Relaxed crystal structures

Cu24P7NSe16S16 (Cm), relaxed in r2SCANh:
{"group": "Cm", "cell": {"a": 17.953, "b": 14.694, "c": 12.423, "beta": 133.77}, "sites": [["Cu", "2a", 0, 0, 0], ["Cu", "2a", 0.0015, 0, 0.5], ["Cu", "2a", 0.4965, 0, 0.0016], ["Cu", "2a", 0.4956, 0, 0.4884], ["Cu", "4b", 0.0773, 0.3839, 0.3446], ["Cu", "4b", 0.0842, 0.3773, 0.853], ["Cu", "4b", 0.0881, 0.1235, 0.3572], ["Cu", "4b", 0.0913, 0.1194, 0.858], ["Cu", "4b", 0.2449, 0.3731, 0.2653], ["Cu", "4b", 0.2461, 0.3726, 0.7668], ["Cu", "4b", 0.2476, 0.1214, 0.2596], ["Cu", "4b", 0.2487, 0.122, 0.7756], ["Cu", "4b", 0.3304, 0.2395, 0.0799], ["Cu", "4b", 0.331, 0.2504, 0.5806], ["P", "2a", 0.3254, 0, 0.5746], ["P", "2a", 0.8214, 0, 0.5765], ["P", "2a", 0.8248, 0, 0.0797], ["P", "4b", 0.0054, 0.2503, 0.0097], ["P", "4b", 0.0076, 0.2488, 0.5122], ["N", "2a", 0.3196, 0, 0.0708], ["Se", "2a", 0.327, 0, 0.248], ["Se", "2a", 0.3265, 0, 0.7543], ["Se", "2a", 0.4717, 0, 0.1675], ["Se", "2a", 0.4866, 0, 0.6746], ["Se", "2a", 0.8256, 0, 0.7601], ["Se", "2a", 0.8268, 0, 0.261], ["Se", "2a", 0.9816, 0, 0.6747], ["Se", "2a", 0.9862, 0, 0.1809], ["Se", "4b", 0.0049, 0.2494, 0.1879], ["Se", "4b", 0.0068, 0.2471, 0.6915], ["Se", "4b", 0.3438, 0.2479, 0.7888], ["Se", "4b", 0.3466, 0.251, 0.2911], ["S", "4b", 0.0827, 0.1341, 0.0316], ["S", "4b", 0.0825, 0.3677, 0.0331], ["S", "4b", 0.0844, 0.3648, 0.5341], ["S", "4b", 0.0869, 0.1328, 0.5377], ["S", "4b", 0.2423, 0.3836, 0.4443], ["S", "4b", 0.2484, 0.1165, 0.4426], ["S", "4b", 0.2483, 0.382, 0.9501], ["S", "4b", 0.2522, 0.1039, 0.9567]]}

Cu24NbP7Se16S16 (Cm), relaxed in r2SCANh:
{"group": "Cm", "cell": {"a": 18.069, "b": 14.83, "c": 12.521, "beta": 133.81}, "sites": [["Cu", "2a", 0, 0, 0], ["Cu", "2a", 0.0023, 0, 0.5048], ["Cu", "2a", 0.4966, 0, 0.9968], ["Cu", "2a", 0.5007, 0, 0.5071], ["Cu", "4b", 0.1677, 0.242, 0.4199], ["Cu", "4b", 0.1705, 0.2502, 0.922], ["Cu", "4b", 0.2544, 0.1265, 0.7734], ["Cu", "4b", 0.2553, 0.3715, 0.7822], ["Cu", "4b", 0.2563, 0.1253, 0.2749], ["Cu", "4b", 0.2569, 0.3701, 0.2728], ["Cu", "4b", 0.4102, 0.1253, 0.18], ["Cu", "4b", 0.4152, 0.1245, 0.6853], ["Cu", "4b", 0.4162, 0.374, 0.6854], ["Cu", "4b", 0.4191, 0.3767, 0.1894], ["Nb", "2a", 0.6821, 0, 0.4341], ["P", "2a", 0.1739, 0, 0.9284], ["P", "2a", 0.1768, 0, 0.431], ["P", "2a", 0.6768, 0, 0.936], ["P", "4b", 0.4937, 0.2508, 0.9986], ["P", "4b", 0.496, 0.2493, 0.5011], ["Se", "2a", 0.0122, 0, 0.7083], ["Se", "2a", 0.016, 0, 0.2101], ["Se", "2a", 0.1735, 0, 0.1064], ["Se", "2a", 0.1749, 0, 0.6078], ["Se", "2a", 0.5066, 0, 0.2002], ["Se", "2a", 0.5158, 0, 0.7155], ["Se", "2a", 0.6741, 0, 0.1125], ["Se", "2a", 0.677, 0, 0.6203], ["Se", "4b", 0.1544, 0.248, 0.0987], ["Se", "4b", 0.1569, 0.251, 0.602], ["Se", "4b", 0.4952, 0.2491, 0.179], ["Se", "4b", 0.499, 0.248, 0.6819], ["S", "4b", 0.2498, 0.1159, 0.9491], ["S", "4b", 0.2542, 0.1146, 0.4537], ["S", "4b", 0.2549, 0.3841, 0.9614], ["S", "4b", 0.2572, 0.3672, 0.4533], ["S", "4b", 0.4165, 0.1352, 0.8668], ["S", "4b", 0.4158, 0.3662, 0.867], ["S", "4b", 0.4191, 0.1328, 0.3695], ["S", "4b", 0.42, 0.3653, 0.3704]]}

Cu24P7NSe16S16 (Cm), relaxed in HSEsol:
{"group": "Cm", "cell": {"a": 17.841, "b": 14.588, "c": 12.344, "beta": 133.75}, "sites": [["Cu", "2a", 0, 0, 0], ["Cu", "2a", 0.0009, 0, 0.4879], ["Cu", "2a", 0.4944, 0, 0.9878], ["Cu", "2a", 0.4965, 0, 0.4876], ["Cu", "4b", 0.1639, 0.2406, 0.4057], ["Cu", "4b", 0.1637, 0.2504, 0.9057], ["Cu", "4b", 0.2457, 0.1224, 0.7093], ["Cu", "4b", 0.2471, 0.123, 0.2271], ["Cu", "4b", 0.2486, 0.372, 0.7187], ["Cu", "4b", 0.2505, 0.3731, 0.2206], ["Cu", "4b", 0.4052, 0.1178, 0.6289], ["Cu", "4b", 0.4074, 0.123, 0.1291], ["Cu", "4b", 0.4123, 0.3779, 0.6345], ["Cu", "4b", 0.4197, 0.3836, 0.1423], ["P", "2a", 0.1702, 0, 0.9127], ["P", "2a", 0.6708, 0, 0.4065], ["P", "2a", 0.6748, 0, 0.9104], ["P", "4b", 0.4876, 0.2487, 0.9735], ["P", "4b", 0.4899, 0.2505, 0.4766], ["N", "2a", 0.1751, 0, 0.4139], ["Se", "2a", 0.0097, 0, 0.8139], ["Se", "2a", 0.027, 0, 0.3216], ["Se", "2a", 0.169, 0, 0.242], ["Se", "2a", 0.1701, 0, 0.7341], ["Se", "2a", 0.5098, 0, 0.3062], ["Se", "2a", 0.5152, 0, 0.814], ["Se", "2a", 0.6689, 0, 0.2255], ["Se", "2a", 0.6704, 0, 0.7269], ["Se", "4b", 0.1481, 0.2517, 0.1948], ["Se", "4b", 0.1511, 0.2477, 0.6973], ["Se", "4b", 0.4878, 0.2466, 0.7939], ["Se", "4b", 0.4901, 0.2493, 0.2981], ["S", "4b", 0.2426, 0.103, 0.5277], ["S", "4b", 0.247, 0.1164, 0.0443], ["S", "4b", 0.2474, 0.3821, 0.5359], ["S", "4b", 0.2541, 0.3838, 0.0422], ["S", "4b", 0.4079, 0.1331, 0.9474], ["S", "4b", 0.4108, 0.3648, 0.9514], ["S", "4b", 0.4127, 0.1342, 0.4544], ["S", "4b", 0.4132, 0.3679, 0.4531]]}

Cu24SbP7Se16S16 (Cm), relaxed in r2SCANh:
{"group": "Cm", "cell": {"a": 18.109, "b": 14.833, "c": 12.531, "beta": 133.77}, "sites": [["Cu", "2a", 0, 0, 0], ["Cu", "2a", 0.0015, 0, 0.4924], ["Cu", "2a", 0.4958, 0, 0.4915], ["Cu", "2a", 0.4976, 0, 0.9955], ["Cu", "4b", 0.0785, 0.3731, 0.306], ["Cu", "4b", 0.0795, 0.3771, 0.8077], ["Cu", "4b", 0.0843, 0.1244, 0.3119], ["Cu", "4b", 0.0898, 0.1276, 0.8172], ["Cu", "4b", 0.241, 0.3708, 0.2126], ["Cu", "4b", 0.2408, 0.3712, 0.7233], ["Cu", "4b", 0.2437, 0.1262, 0.7228], ["Cu", "4b", 0.2447, 0.1274, 0.2242], ["Cu", "4b", 0.3283, 0.2449, 0.5761], ["Cu", "4b", 0.3286, 0.2506, 0.0749], ["Sb", "2a", 0.826, 0, 0.5665], ["P", "2a", 0.3218, 0, 0.5653], ["P", "2a", 0.3248, 0, 0.0684], ["P", "2a", 0.8216, 0, 0.0608], ["P", "4b", 0.0032, 0.2496, 0.4967], ["P", "4b", 0.0043, 0.2503, 0.997], ["Se", "2a", 0.005, 0, 0.8125], ["Se", "2a", 0.3233, 0, 0.3883], ["Se", "2a", 0.3245, 0, 0.8897], ["Se", "2a", 0.482, 0, 0.7861], ["Se", "2a", 0.4859, 0, 0.2877], ["Se", "2a", 0.8241, 0, 0.8842], ["Se", "2a", 0.8245, 0, 0.3663], ["Se", "2a", 0.983, 0, 0.2802], ["Se", "4b", 0.002, 0.2497, 0.8161], ["Se", "4b", 0.3429, 0.2513, 0.3969], ["Se", "4b", 0.3443, 0.249, 0.8979], ["Se", "4b", 0.4997, 0.2528, 0.3152], ["S", "4b", 0.0784, 0.3659, 0.6265], ["S", "4b", 0.0814, 0.3661, 0.1279], ["S", "4b", 0.0816, 0.1339, 0.6287], ["S", "4b", 0.0825, 0.1355, 0.1301], ["S", "4b", 0.2367, 0.3689, 0.5393], ["S", "4b", 0.2434, 0.3838, 0.0348], ["S", "4b", 0.2446, 0.1147, 0.543], ["S", "4b", 0.2498, 0.1164, 0.0488]]}

Cu24AsP7Se16S16 (Cm), relaxed in r2SCANh:
{"group": "Cm", "cell": {"a": 18.062, "b": 14.791, "c": 12.499, "beta": 133.78}, "sites": [["Cu", "2a", 0, 0, 0], ["Cu", "2a", 0.0004, 0, 0.4972], ["Cu", "2a", 0.4982, 0, 0.4969], ["Cu", "2a", 0.499, 0, 0.9988], ["Cu", "4b", 0.0827, 0.3749, 0.313], ["Cu", "4b", 0.0829, 0.3769, 0.8133], ["Cu", "4b", 0.0849, 0.1238, 0.3149], ["Cu", "4b", 0.0871, 0.1249, 0.8173], ["Cu", "4b", 0.244, 0.3727, 0.2216], ["Cu", "4b", 0.2437, 0.3727, 0.7254], ["Cu", "4b", 0.2451, 0.1265, 0.7257], ["Cu", "4b", 0.2456, 0.1271, 0.2265], ["Cu", "4b", 0.3292, 0.2485, 0.5795], ["Cu", "4b", 0.3302, 0.2502, 0.0793], ["As", "2a", 0.8257, 0, 0.5696], ["P", "2a", 0.3236, 0, 0.569], ["P", "2a", 0.3246, 0, 0.0702], ["P", "2a", 0.8235, 0, 0.0672], ["P", "4b", 0.0052, 0.2499, 0.5007], ["P", "4b", 0.0055, 0.2501, 0.0005], ["Se", "2a", 0.3251, 0, 0.3918], ["Se", "2a", 0.3256, 0, 0.8925], ["Se", "2a", 0.4841, 0, 0.79], ["Se", "2a", 0.4856, 0, 0.2903], ["Se", "2a", 0.826, 0, 0.382], ["Se", "2a", 0.8256, 0, 0.8903], ["Se", "2a", 0.9846, 0, 0.2875], ["Se", "2a", 0.9947, 0, 0.8019], ["Se", "4b", 0.0026, 0.2488, 0.3196], ["Se", "4b", 0.0034, 0.25, 0.8197], ["Se", "4b", 0.345, 0.2497, 0.9006], ["Se", "4b", 0.3446, 0.2506, 0.4005], ["S", "4b", 0.0815, 0.3662, 0.6314], ["S", "4b", 0.083, 0.134, 0.6324], ["S", "4b", 0.0833, 0.1345, 0.1327], ["S", "4b", 0.0828, 0.3661, 0.1318], ["S", "4b", 0.2423, 0.3769, 0.5442], ["S", "4b", 0.2463, 0.1156, 0.5461], ["S", "4b", 0.2458, 0.3838, 0.0428], ["S", "4b", 0.2484, 0.1164, 0.0486]]}

Cu24P8TeSe16S15 (P1), relaxed in r2SCANh:
{"group": "P1", "cell": {"a": 11.693, "b": 11.727, "c": 11.706, "alpha": 115.4, "beta": 101.2, "gamma": 112.19}, "sites": [["Cu", "1a", 0.4156, 0.4151, 0.9996], ["Cu", "1a", 0.3113, 0.8229, 0.981], ["Cu", "1a", 0.7296, 0.0805, 0.1015], ["Cu", "1a", 0.5412, 0.1793, 0.3745], ["Cu", "1a", 0.4541, 0.0633, 0.8543], ["Cu", "1a", 0.297, 0.1533, 0.1061], ["Cu", "1a", 0.9182, 0.4203, 0.5007], ["Cu", "1a", 0.8378, 0.8357, 0.5013], ["Cu", "1a", 0.2069, 0.0633, 0.6067], ["Cu", "1a", 0.0439, 0.1548, 0.8547], ["Cu", "1a", 0.9532, 0.0627, 0.3547], ["Cu", "1a", 0.796, 0.1527, 0.6063], ["Cu", "1a", 0.9207, 0.9217, 1.0031], ["Cu", "1a", 0.8403, 0.3397, 1.0013], ["Cu", "1a", 0.2111, 0.565, 0.1091], ["Cu", "1a", 0.047, 0.6548, 0.3558], ["Cu", "1a", 0.9536, 0.5632, 0.8518], ["Cu", "1a", 0.7978, 0.6526, 0.1076], ["Cu", "1a", 0.4183, 0.9182, 0.4999], ["Cu", "1a", 0.3356, 0.3413, 0.5058], ["Cu", "1a", 0.7096, 0.5696, 0.6149], ["Cu", "1a", 0.5464, 0.6574, 0.8595], ["Cu", "1a", 0.457, 0.5615, 0.3568], ["Cu", "1a", 0.2987, 0.6556, 0.6093], ["P", "1a", 0.0903, 0.8403, 0.7441], ["P", "1a", 0.6629, 0.4115, 0.2483], ["P", "1a", 0.5944, 0.8313, 0.2514], ["P", "1a", 0.1585, 0.4059, 0.7448], ["P", "1a", 0.5919, 0.3403, 0.7489], ["P", "1a", 0.159, 0.9082, 0.2465], ["P", "1a", 0.0967, 0.3429, 0.249], ["P", "1a", 0.6615, 0.9081, 0.7447], ["Se", "1a", 0.4291, 0.2366, 0.8056], ["Se", "1a", 0.3196, 0.6259, 0.804], ["Se", "1a", 0.0914, 0.6606, 0.5677], ["Se", "1a", 0.6631, 0.2368, 0.0654], ["Se", "1a", 0.9358, 0.2418, 0.3086], ["Se", "1a", 0.8242, 0.6306, 0.3066], ["Se", "1a", 0.5898, 0.6535, 0.067], ["Se", "1a", 0.1602, 0.2289, 0.567], ["Se", "1a", 0.9332, 0.741, 0.8086], ["Se", "1a", 0.8214, 0.1296, 0.8052], ["Se", "1a", 0.5897, 0.1607, 0.5687], ["Se", "1a", 0.157, 0.7265, 0.0682], ["Se", "1a", 0.4303, 0.7325, 0.3091], ["Se", "1a", 0.3132, 0.1317, 0.3057], ["Se", "1a", 0.0916, 0.1618, 0.0675], ["Se", "1a", 0.6637, 0.7309, 0.5679], ["Te", "1a", 0.5507, 0.9842, 0.1796], ["S", "1a", 0.7023, 0.8856, 0.914], ["S", "1a", 0.2822, 0.9706, 0.9135], ["S", "1a", 0.4683, 0.8856, 0.6849], ["S", "1a", 0.0524, 0.9718, 0.684], ["S", "1a", 0.2, 0.8857, 0.4164], ["S", "1a", 0.7884, 0.9679, 0.4208], ["S", "1a", 0.9654, 0.8841, 0.1839], ["S", "1a", 0.0563, 0.4726, 0.1865], ["S", "1a", 0.1986, 0.3851, 0.9159], ["S", "1a", 0.786, 0.4713, 0.9165], ["S", "1a", 0.9658, 0.3837, 0.6827], ["S", "1a", 0.5532, 0.4721, 0.6878], ["S", "1a", 0.7047, 0.3957, 0.4225], ["S", "1a", 0.2883, 0.473, 0.4196], ["S", "1a", 0.4681, 0.3844, 0.1851]]}

Cu24P8OSe16S15 (P1), relaxed in r2SCANh:
{"group": "P1", "cell": {"a": 11.642, "b": 11.639, "c": 11.66, "alpha": 115.53, "beta": 100.15, "gamma": 112.79}, "sites": [["Cu", "1a", 0.4156, 0.4151, 0.9996], ["Cu", "1a", 0.256, 0.784, 0.9366], ["Cu", "1a", 0.7007, 0.0484, 0.1084], ["Cu", "1a", 0.5459, 0.1257, 0.3372], ["Cu", "1a", 0.4493, 0.0542, 0.8505], ["Cu", "1a", 0.2903, 0.1454, 0.1072], ["Cu", "1a", 0.91, 0.4071, 0.4967], ["Cu", "1a", 0.8247, 0.8186, 0.4934], ["Cu", "1a", 0.2042, 0.0551, 0.6049], ["Cu", "1a", 0.0369, 0.1418, 0.8513], ["Cu", "1a", 0.954, 0.0553, 0.3562], ["Cu", "1a", 0.792, 0.1425, 0.6069], ["Cu", "1a", 0.9074, 0.9042, 0.9931], ["Cu", "1a", 0.8231, 0.321, 0.9972], ["Cu", "1a", 0.2096, 0.5507, 0.1088], ["Cu", "1a", 0.0368, 0.6406, 0.3486], ["Cu", "1a", 0.9523, 0.5562, 0.8529], ["Cu", "1a", 0.7903, 0.6442, 0.1027], ["Cu", "1a", 0.4117, 0.9097, 0.4981], ["Cu", "1a", 0.3339, 0.3196, 0.4885], ["Cu", "1a", 0.698, 0.5467, 0.5991], ["Cu", "1a", 0.5379, 0.642, 0.8536], ["Cu", "1a", 0.448, 0.5583, 0.3491], ["Cu", "1a", 0.288, 0.6393, 0.599], ["P", "1a", 0.0787, 0.8282, 0.7358], ["P", "1a", 0.6519, 0.3941, 0.2411], ["P", "1a", 0.5979, 0.8479, 0.251], ["P", "1a", 0.1547, 0.3961, 0.7415], ["P", "1a", 0.5871, 0.3284, 0.7429], ["P", "1a", 0.1551, 0.897, 0.2417], ["P", "1a", 0.0829, 0.3255, 0.2416], ["P", "1a", 0.6523, 0.8961, 0.7433], ["Se", "1a", 0.4245, 0.2279, 0.8041], ["Se", "1a", 0.3155, 0.6187, 0.7993], ["Se", "1a", 0.0824, 0.6478, 0.5606], ["Se", "1a", 0.6493, 0.2088, 0.0647], ["Se", "1a", 0.9222, 0.2233, 0.3045], ["Se", "1a", 0.8143, 0.6149, 0.2985], ["Se", "1a", 0.5894, 0.6599, 0.0699], ["Se", "1a", 0.1608, 0.2216, 0.5635], ["Se", "1a", 0.9186, 0.7223, 0.7977], ["Se", "1a", 0.8154, 0.118, 0.8035], ["Se", "1a", 0.5869, 0.1497, 0.5634], ["Se", "1a", 0.1537, 0.7117, 0.0663], ["Se", "1a", 0.4303, 0.7366, 0.3037], ["Se", "1a", 0.3275, 0.1129, 0.2979], ["Se", "1a", 0.083, 0.1459, 0.0625], ["Se", "1a", 0.6504, 0.7148, 0.5632], ["O", "1a", 0.5854, 0.959, 0.2204], ["S", "1a", 0.69, 0.8737, 0.9138], ["S", "1a", 0.2697, 0.9636, 0.9054], ["S", "1a", 0.4603, 0.8736, 0.6808], ["S", "1a", 0.0403, 0.9579, 0.6744], ["S", "1a", 0.1927, 0.8741, 0.4111], ["S", "1a", 0.7847, 0.9597, 0.4192], ["S", "1a", 0.9643, 0.8769, 0.1821], ["S", "1a", 0.0451, 0.4558, 0.179], ["S", "1a", 0.1943, 0.373, 0.9107], ["S", "1a", 0.7784, 0.4588, 0.9129], ["S", "1a", 0.9628, 0.3741, 0.6817], ["S", "1a", 0.5464, 0.4591, 0.6826], ["S", "1a", 0.6887, 0.3663, 0.4077], ["S", "1a", 0.2758, 0.4557, 0.4082], ["S", "1a", 0.4619, 0.3764, 0.1814]]}

Cu24TaP7Se16S16 (Cm), relaxed in r2SCANh:
{"group": "Cm", "cell": {"a": 18.073, "b": 14.826, "c": 12.524, "beta": 133.81}, "sites": [["Cu", "2a", 0, 0, 0], ["Cu", "2a", 0.0022, 0, 0.5045], ["Cu", "2a", 0.4965, 0, 0.9959], ["Cu", "2a", 0.5001, 0, 0.506], ["Cu", "4b", 0.1674, 0.242, 0.4196], ["Cu", "4b", 0.1702, 0.2503, 0.9216], ["Cu", "4b", 0.2543, 0.1265, 0.7733], ["Cu", "4b", 0.2554, 0.3711, 0.7822], ["Cu", "4b", 0.2561, 0.1254, 0.2747], ["Cu", "4b", 0.2567, 0.3703, 0.2719], ["Cu", "4b", 0.41, 0.1258, 0.18], ["Cu", "4b", 0.4151, 0.1244, 0.685], ["Cu", "4b", 0.4166, 0.3743, 0.6861], ["Cu", "4b", 0.4188, 0.3768, 0.1891], ["Ta", "2a", 0.6813, 0, 0.4334], ["P", "2a", 0.1739, 0, 0.9284], ["P", "2a", 0.1767, 0, 0.4309], ["P", "2a", 0.6766, 0, 0.9354], ["P", "4b", 0.4936, 0.2507, 0.9984], ["P", "4b", 0.4957, 0.2493, 0.5008], ["Se", "2a", 0.0123, 0, 0.7082], ["Se", "2a", 0.0159, 0, 0.2099], ["Se", "2a", 0.1735, 0, 0.1063], ["Se", "2a", 0.1748, 0, 0.6076], ["Se", "2a", 0.5065, 0, 0.2], ["Se", "2a", 0.5156, 0, 0.715], ["Se", "2a", 0.6738, 0, 0.1116], ["Se", "2a", 0.6768, 0, 0.6198], ["Se", "4b", 0.1542, 0.248, 0.0985], ["Se", "4b", 0.1566, 0.2509, 0.6017], ["Se", "4b", 0.4951, 0.2491, 0.1788], ["Se", "4b", 0.4987, 0.2481, 0.6816], ["S", "4b", 0.2498, 0.1159, 0.9491], ["S", "4b", 0.2541, 0.1147, 0.4535], ["S", "4b", 0.2548, 0.3841, 0.961], ["S", "4b", 0.257, 0.3682, 0.4531], ["S", "4b", 0.4163, 0.1352, 0.8664], ["S", "4b", 0.4158, 0.3662, 0.867], ["S", "4b", 0.4187, 0.1329, 0.3691], ["S", "4b", 0.4197, 0.3654, 0.3701]]}
